Relaxed structures from a DFT study of interstitial Cu at the 30° Shockley partial in Si (Fd-3m)

They can include metastable forms and reference structures, such as a clean host or a free molecule. Learned potentials proposed many of the starting structures, and made any amorphous part.

The defect in the dipole's cell (CuSi576, net moment 1 μB), relaxed in r2SCAN:
577
Lattice="20.5541 -18.8822 0.9265 19.5229 18.8822 -0.7957 0 0 15.3992" pbc="T T T"
Si 11.991 9.03 -0.316
Si 27.566 9.822 -0.26
Si 25.382 6.668 -0.167
Si 25.361 9.018 -0.181
Si 14.231 9.809 -0.203
Si 14.258 12.176 -0.184
Si 16.549 3.532 -0.082
Si 23.228 3.529 -0.061
Si 16.498 5.889 -0.149
Si 23.172 5.881 -0.119
Si 18.723 6.667 -0.12
Si 18.705 9.024 -0.137
Si 20.929 9.806 -0.132
Si 20.938 12.163 -0.106
Si 23.157 12.949 -0.131
Si 16.5 12.951 -0.117
Si 23.193 15.305 -0.067
Si 21.019 2.74 -0.039
Si 16.561 15.31 -0.047
Si 18.802 16.106 -0.019
Si 12.377 -0.411 0.141
Si 18.914 -0.397 0.088
Si 14.548 0.389 0.071
Si 21.119 0.387 0.073
Si 12.42 -2.778 0.266
Si 25.751 -2.735 0.258
Si 28.088 -6.657 0.404
Si 10.286 -6.035 0.434
Si 10.282 -3.727 0.435
Si 30.334 -3.447 0.447
Si 30.325 -5.837 0.505
Si 8.046 -6.727 0.557
Si 5.876 -2.771 0.67
Si 32.618 -2.75 0.796
Si 5.952 -0.39 0.846
Si 3.788 0.41 0.937
Si 30.808 0.589 0.854
Si 32.909 -0.417 1.128
Si 39.551 -0.408 1.071
Si 37.358 0.395 1.119
Si 4.063 2.765 1.16
Si 6.332 3.531 1.241
Si 6.375 5.896 1.318
Si 33.121 3.602 1.401
Si 33.131 5.942 1.464
Si 8.624 6.649 1.518
Si 30.928 2.828 1.57
Si 28.7 6.714 1.618
Si 28.687 9.053 1.64
Si 10.873 9.842 1.581
Si 9.184 -0.624 1.716
Si 10.948 2.695 1.681
Si 13.134 5.88 1.682
Si 26.505 5.89 1.746
Si 15.355 9.03 1.737
Si 13.172 3.517 1.763
Si 26.557 3.535 1.802
Si 19.841 5.88 1.814
Si 15.365 6.668 1.76
Si 22.058 6.663 1.805
Si 22.036 9.016 1.789
Si 17.588 9.809 1.784
Si 24.252 9.798 1.753
Si 24.253 12.147 1.775
Si 17.606 12.168 1.811
Si 19.836 12.952 1.828
Si 17.679 2.744 1.866
Si 24.355 2.743 1.864
Si 19.896 3.526 1.873
Si 19.887 15.309 1.898
Si 22.113 16.106 1.882
Si 15.594 -0.4 2.044
Si 22.27 -0.4 1.995
Si 28.969 -0.366 1.975
Si 11.244 0.369 2.037
Si 17.799 0.391 2.008
Si 24.474 0.39 1.963
Si 17.963 -16.116 2.09
Si 20.189 -15.319 2.075
Si 20.238 -12.961 2.147
Si 20.176 -3.535 2.115
Si 15.723 -2.754 2.129
Si 22.394 -2.753 2.123
Si 15.819 -12.159 2.194
Si 22.468 -12.176 2.166
Si 15.819 -9.809 2.224
Si 22.486 -9.816 2.196
Si 18.035 -9.026 2.19
Si 24.719 -9.036 2.244
Si 18.013 -6.673 2.179
Si 24.711 -6.672 2.223
Si 13.568 -5.906 2.242
Si 20.23 -5.89 2.17
Si 13.525 -3.553 2.192
Si 26.91 -3.512 2.219
Si 11.385 -9.065 2.346
Si 26.943 -5.879 2.3
Si 9.168 -2.883 2.327
Si 29.144 -2.702 2.307
Si 29.198 -9.85 2.403
Si 11.373 -6.727 2.37
Si 31.445 -6.657 2.468
Si 6.94 -5.955 2.499
Si 6.96 -3.617 2.544
Si 33.695 -5.907 2.659
Si 33.743 -3.542 2.729
Si 7.255 0.367 2.695
Si 36.008 -2.779 2.812
Si 2.721 -0.407 2.856
Si 0.533 0.399 2.907
Si 36.248 -0.422 3.027
Cu 31.509 0.347 3.071
Si 34.069 0.41 3.102
Si 7.476 2.707 3.15
Si 34.182 2.78 3.3
Si 32.026 6.704 3.412
Si 9.746 3.434 3.536
Si 29.83 3.615 3.526
Si 9.751 5.826 3.478
Si 29.806 5.949 3.523
Si 11.99 9.031 3.535
Si 11.986 6.65 3.579
Si 14.229 9.815 3.65
Si 27.579 9.814 3.585
Si 14.316 2.737 3.73
Si 27.666 2.757 3.734
Si 16.493 5.884 3.701
Si 23.181 5.881 3.727
Si 18.719 6.665 3.73
Si 25.392 6.67 3.676
Si 18.705 9.022 3.711
Si 25.367 9.021 3.666
Si 20.929 9.806 3.716
Si 14.25 12.184 3.672
Si 20.944 12.164 3.741
Si 16.493 12.955 3.737
Si 23.167 12.95 3.716
Si 21.027 2.741 3.807
Si 16.542 3.526 3.769
Si 23.236 3.527 3.783
Si 16.547 15.315 3.813
Si 23.215 15.308 3.777
Si 18.787 16.106 3.835
Si 18.95 -0.397 3.925
Si 25.588 -0.395 3.907
Si 21.153 0.387 3.909
Si 27.792 0.4 3.872
Si 21.276 -16.115 3.991
Si 16.876 -15.313 4.037
Si 23.517 -15.32 4.018
Si 19.053 -2.751 4.03
Si 12.225 -0.428 4.047
Si 14.437 0.386 3.95
Si 16.91 -12.956 4.105
Si 23.574 -12.961 4.093
Si 19.132 -12.172 4.081
Si 19.143 -9.814 4.111
Si 21.367 -9.032 4.117
Si 21.35 -6.675 4.103
Si 16.899 -5.894 4.105
Si 23.576 -5.895 4.133
Si 16.846 -3.541 4.053
Si 23.528 -3.537 4.069
Si 12.414 -2.774 4.122
Si 25.751 -2.745 4.109
Si 25.816 -12.186 4.16
Si 12.505 -9.844 4.239
Si 25.841 -9.819 4.183
Si 14.709 -9.034 4.16
Si 14.689 -6.684 4.154
Si 28.08 -9.039 4.3
Si 28.086 -6.659 4.254
Si 10.243 -5.915 4.291
Si 10.224 -3.554 4.298
Si 30.332 -3.454 4.3
Si 8.044 -6.723 4.407
Si 30.325 -5.842 4.358
Si 5.918 -2.791 4.511
Si 6.132 -0.429 4.634
Si 32.614 -2.755 4.657
Si 3.925 0.392 4.741
Si 39.485 -0.407 4.941
Si 32.934 -0.426 5.014
Si 37.289 0.398 5.001
Si 4.083 2.756 4.999
Si 6.345 3.521 5.075
Si 6.383 5.889 5.159
Si 30.867 0.607 5.285
Si 33.129 3.616 5.261
Si 33.132 5.954 5.322
Si 8.629 6.648 5.364
Si 10.873 9.843 5.433
Si 10.921 2.681 5.545
Si 30.921 2.899 5.458
Si 13.125 5.87 5.535
Si 28.706 6.697 5.481
Si 28.691 9.04 5.491
Si 13.157 3.502 5.617
Si 26.503 5.893 5.597
Si 15.359 6.661 5.609
Si 22.06 6.662 5.649
Si 15.354 9.024 5.584
Si 22.036 9.015 5.636
Si 17.587 9.805 5.632
Si 24.252 9.795 5.6
Si 24.249 12.144 5.628
Si 17.683 2.744 5.711
Si 24.348 2.741 5.715
Si 19.9 3.526 5.719
Si 26.546 3.542 5.653
Si 19.844 5.88 5.66
Si 17.609 12.164 5.656
Si 19.839 12.952 5.673
Si 19.895 15.31 5.739
Si 22.122 16.107 5.72
Si 15.628 -0.401 5.848
Si 28.88 -0.404 5.845
Si 17.823 0.392 5.828
Si 24.466 0.387 5.825
Si 17.949 -16.116 5.947
Si 20.179 -15.319 5.929
Si 22.261 -0.402 5.853
Si 20.231 -12.961 5.999
Si 15.821 -12.155 6.047
Si 22.461 -12.175 6.018
Si 22.482 -9.816 6.046
Si 18.036 -9.025 6.042
Si 18.012 -6.672 6.032
Si 20.229 -5.89 6.022
Si 13.531 -3.557 6.04
Si 20.174 -3.536 5.967
Si 15.728 -2.755 5.97
Si 22.392 -2.754 5.974
Si 11.089 0.349 5.986
Si 15.82 -9.806 6.077
Si 24.715 -9.038 6.096
Si 24.706 -6.677 6.075
Si 13.573 -5.91 6.083
Si 26.901 -3.528 6.073
Si 11.386 -9.073 6.168
Si 11.377 -6.735 6.168
Si 26.938 -5.891 6.153
Si 29.137 -2.73 6.168
Si 29.199 -9.851 6.252
Si 31.442 -6.656 6.323
Si 9.143 -2.873 6.303
Si 6.934 -5.958 6.353
Si 6.943 -3.621 6.422
Si 33.689 -5.897 6.518
Si 33.731 -3.527 6.603
Si 2.774 -0.404 6.649
Si 7.094 0.396 6.646
Si 35.995 -2.765 6.673
Si 0.578 0.399 6.71
Si 36.162 -0.401 6.916
Si 9.142 -0.621 6.959
Si 33.953 0.43 7.024
Si 7.449 2.726 7.019
Si 34.161 2.789 7.167
Si 9.744 5.832 7.332
Si 32.022 6.721 7.272
Si 9.732 3.444 7.392
Si 29.822 3.601 7.428
Si 29.81 5.945 7.403
Si 11.983 6.65 7.43
Si 11.991 9.03 7.384
Si 27.569 9.815 7.424
Si 16.498 5.887 7.548
Si 25.384 6.668 7.527
Si 25.362 9.017 7.515
Si 14.231 9.81 7.496
Si 14.257 12.178 7.516
Si 14.33 2.736 7.575
Si 27.648 2.768 7.585
Si 16.549 3.531 7.616
Si 23.228 3.527 7.633
Si 23.173 5.88 7.576
Si 18.724 6.666 7.577
Si 18.706 9.023 7.56
Si 20.929 9.805 7.564
Si 20.939 12.162 7.591
Si 23.159 12.948 7.565
Si 16.5 12.953 7.581
Si 23.195 15.304 7.63
Si 27.771 0.417 7.736
Si 21.02 2.739 7.657
Si 16.561 15.312 7.653
Si 18.803 16.106 7.679
Si 21.286 -16.116 7.833
Si 12.377 -0.411 7.84
Si 18.918 -0.397 7.78
Si 25.582 -0.399 7.769
Si 14.548 0.389 7.768
Si 21.126 0.386 7.76
Si 16.864 -15.316 7.895
Si 23.527 -15.323 7.857
Si 23.578 -12.964 7.936
Si 19.129 -12.174 7.933
Si 16.839 -3.536 7.905
Si 23.524 -3.539 7.92
Si 19.047 -2.751 7.88
Si 16.906 -12.958 7.959
Si 25.821 -12.193 8.005
Si 19.142 -9.816 7.962
Si 25.841 -9.825 8.031
Si 14.705 -9.031 8.013
Si 21.366 -9.033 7.969
Si 14.681 -6.682 8.007
Si 21.349 -6.676 7.954
Si 16.891 -5.89 7.956
Si 23.575 -5.896 7.984
Si 12.42 -2.779 7.964
Si 25.748 -2.75 7.964
Si 12.491 -9.816 8.093
Si 28.083 -6.662 8.109
Si 10.287 -6.037 8.131
Si 10.282 -3.728 8.133
Si 28.08 -9.042 8.151
Si 8.048 -6.733 8.248
Si 30.32 -5.843 8.214
Si 30.324 -3.454 8.167
Si 5.877 -2.77 8.366
Si 32.593 -2.712 8.524
Si 5.954 -0.39 8.54
Si 3.792 0.411 8.629
Si 39.553 -0.409 8.758
Si 37.362 0.399 8.808
Si 4.064 2.765 8.857
Si 6.332 3.531 8.94
Si 32.8 -0.365 8.954
Si 6.375 5.896 9.018
Si 33.11 3.612 9.133
Si 33.129 5.95 9.176
Si 8.624 6.649 9.219
Si 28.685 6.742 9.322
Si 28.68 9.073 9.337
Si 10.874 9.84 9.282
Si 9.184 -0.624 9.414
Si 10.949 2.695 9.38
Si 30.9 2.884 9.365
Si 13.135 5.879 9.381
Si 26.497 5.901 9.448
Si 15.358 9.027 9.433
Si 24.253 9.798 9.45
Si 13.173 3.516 9.462
Si 26.539 3.547 9.512
Si 19.841 5.88 9.511
Si 15.367 6.666 9.457
Si 22.058 6.663 9.501
Si 22.037 9.016 9.486
Si 17.59 9.807 9.481
Si 24.253 12.147 9.473
Si 17.609 12.166 9.506
Si 19.839 12.951 9.525
Si 17.679 2.744 9.564
Si 24.342 2.747 9.565
Si 19.896 3.526 9.571
Si 19.892 15.308 9.594
Si 22.117 16.106 9.578
Si 15.595 -0.399 9.74
Si 22.251 -0.401 9.694
Si 28.819 -0.376 9.703
Si 11.244 0.368 9.736
Si 17.8 0.391 9.702
Si 24.447 0.392 9.671
Si 17.965 -16.116 9.791
Si 20.191 -15.319 9.773
Si 20.238 -12.961 9.847
Si 20.173 -3.536 9.815
Si 15.723 -2.753 9.828
Si 22.389 -2.754 9.824
Si 15.818 -12.156 9.9
Si 22.468 -12.178 9.865
Si 15.819 -9.807 9.927
Si 22.484 -9.818 9.896
Si 18.035 -9.026 9.89
Si 24.716 -9.04 9.945
Si 18.012 -6.673 9.879
Si 24.705 -6.678 9.926
Si 13.569 -5.904 9.941
Si 20.229 -5.89 9.871
Si 13.525 -3.551 9.891
Si 26.896 -3.526 9.93
Si 11.384 -9.061 10.047
Si 26.936 -5.889 10.006
Si 9.168 -2.884 10.024
Si 29.121 -2.706 10.021
Si 30.885 0.624 9.975
Si 29.198 -9.851 10.105
Si 11.373 -6.724 10.069
Si 31.448 -6.66 10.17
Si 6.94 -5.955 10.191
Si 6.959 -3.616 10.239
Si 33.698 -5.903 10.357
Si 33.743 -3.537 10.429
Si 7.253 0.366 10.393
Si 36.014 -2.775 10.51
Si 2.731 -0.408 10.547
Si 0.547 0.4 10.593
Si 36.288 -0.419 10.721
Si 34.12 0.384 10.801
Si 7.476 2.706 10.849
Si 34.198 2.764 11.002
Si 32.024 6.719 11.122
Si 9.746 3.433 11.236
Si 9.751 5.825 11.177
Si 29.782 6.033 11.244
Si 11.992 9.028 11.234
Si 29.79 3.723 11.257
Si 11.987 6.647 11.279
Si 14.232 9.809 11.345
Si 27.57 9.833 11.282
Si 14.317 2.737 11.429
Si 27.652 2.768 11.435
Si 16.494 5.884 11.4
Si 23.175 5.885 11.427
Si 18.721 6.665 11.429
Si 25.385 6.676 11.38
Si 18.706 9.022 11.41
Si 25.364 9.027 11.367
Si 20.93 9.806 11.415
Si 14.257 12.176 11.364
Si 20.945 12.164 11.44
Si 16.499 12.949 11.433
Si 23.167 12.95 11.415
Si 21.021 2.743 11.508
Si 16.543 3.526 11.469
Si 23.229 3.532 11.486
Si 16.556 15.307 11.504
Si 23.216 15.308 11.477
Si 18.795 16.104 11.531
Si 18.941 -0.396 11.624
Si 25.519 -0.396 11.632
Si 14.439 0.387 11.649
Si 21.139 0.39 11.609
Si 27.696 0.4 11.602
Si 21.281 -16.114 11.688
Si 16.882 -15.313 11.738
Si 23.521 -15.319 11.716
Si 19.052 -2.75 11.73
Si 12.226 -0.427 11.746
Si 16.915 -12.957 11.806
Si 23.576 -12.96 11.792
Si 19.135 -12.171 11.781
Si 19.143 -9.814 11.812
Si 21.367 -9.032 11.817
Si 21.347 -6.676 11.804
Si 16.9 -5.891 11.805
Si 23.573 -5.896 11.835
Si 16.845 -3.539 11.753
Si 23.52 -3.54 11.772
Si 12.414 -2.773 11.822
Si 25.739 -2.743 11.817
Si 25.818 -12.185 11.86
Si 12.506 -9.832 11.942
Si 25.842 -9.818 11.883
Si 14.711 -9.027 11.862
Si 14.69 -6.679 11.854
Si 28.082 -9.037 12.002
Si 28.089 -6.657 11.957
Si 10.242 -5.911 11.99
Si 10.224 -3.551 11.998
Si 30.341 -3.448 12.004
Si 8.039 -6.709 12.104
Si 30.328 -5.838 12.056
Si 5.919 -2.793 12.21
Si 6.131 -0.43 12.334
Si 32.63 -2.733 12.351
Si 3.924 0.392 12.441
Si 30.932 0.625 12.449
Si 39.524 -0.41 12.632
Si 32.991 -0.401 12.707
Si 37.345 0.398 12.68
Si 4.083 2.756 12.699
Si 6.345 3.521 12.775
Si 33.133 3.614 12.949
Si 6.384 5.889 12.859
Si 33.139 5.952 13.021
Si 30.928 2.883 13.093
Si 8.629 6.647 13.063
Si 10.874 9.841 13.13
Si 10.921 2.681 13.245
Si 13.125 5.869 13.235
Si 28.678 6.754 13.188
Si 28.677 9.082 13.195
Si 13.157 3.501 13.317
Si 26.495 5.898 13.301
Si 15.36 6.66 13.309
Si 15.355 9.024 13.283
Si 22.035 9.016 13.338
Si 17.589 9.804 13.332
Si 24.25 9.797 13.303
Si 24.248 12.146 13.33
Si 17.682 2.746 13.413
Si 24.342 2.748 13.419
Si 19.898 3.528 13.422
Si 26.544 3.543 13.361
Si 19.842 5.882 13.361
Si 22.059 6.664 13.352
Si 17.611 12.163 13.356
Si 19.841 12.951 13.373
Si 19.895 15.309 13.439
Si 22.123 16.107 13.421
Si 15.628 -0.4 13.55
Si 28.997 -0.335 13.471
Si 17.822 0.393 13.531
Si 24.42 0.394 13.539
Si 17.966 -16.115 13.642
Si 20.189 -15.315 13.627
Si 22.23 -0.402 13.558
Si 20.238 -12.958 13.698
Si 15.825 -12.152 13.745
Si 22.467 -12.17 13.717
Si 22.487 -9.811 13.746
Si 18.037 -9.024 13.741
Si 18.011 -6.672 13.733
Si 20.228 -5.89 13.723
Si 13.532 -3.554 13.74
Si 20.171 -3.536 13.668
Si 15.728 -2.753 13.67
Si 22.386 -2.753 13.677
Si 11.089 0.349 13.687
Si 15.822 -9.804 13.776
Si 24.72 -9.03 13.796
Si 24.714 -6.666 13.774
Si 13.573 -5.906 13.783
Si 26.918 -3.5 13.773
Si 11.384 -9.063 13.87
Si 11.377 -6.727 13.869
Si 26.948 -5.87 13.851
Si 29.155 -2.677 13.853
Si 29.2 -9.852 13.952
Si 31.447 -6.658 14.018
Si 9.142 -2.873 14.004
Si 6.933 -5.956 14.057
Si 6.942 -3.62 14.125
Si 33.698 -5.911 14.207
Si 33.747 -3.548 14.278
Si 7.091 0.395 14.348
Si 36.009 -2.774 14.362
Si 2.776 -0.405 14.354
Si 0.582 0.398 14.417
Si 36.24 -0.414 14.586
Si 9.141 -0.62 14.66
Si 34.068 0.411 14.662
Si 7.447 2.725 14.719
Si 34.182 2.777 14.846
Si 9.744 5.831 15.031
Si 32.023 6.726 14.963
Si 9.731 3.443 15.092
Si 29.837 3.627 15.072
Si 29.806 5.964 15.064
Si 11.982 6.65 15.13
Si 14.329 2.737 15.276
Si 27.674 2.755 15.276
Si 25.592 -0.385 15.442
Si 27.809 0.393 15.408
Si 21.289 -16.115 15.534
Si 16.876 -15.314 15.586
Si 23.529 -15.323 15.558
Si 23.58 -12.963 15.637
Si 19.134 -12.171 15.632
Si 16.839 -3.536 15.605
Si 23.53 -3.534 15.618
Si 19.046 -2.75 15.582
Si 16.913 -12.957 15.655
Si 25.822 -12.192 15.704
Si 19.145 -9.814 15.661
Si 25.844 -9.822 15.73
Si 14.706 -9.028 15.711
Si 21.369 -9.03 15.668
Si 14.681 -6.68 15.706
Si 21.353 -6.673 15.653
Si 16.892 -5.889 15.656
Si 23.579 -5.891 15.683
Si 12.494 -9.813 15.79
Si 28.082 -9.039 15.849
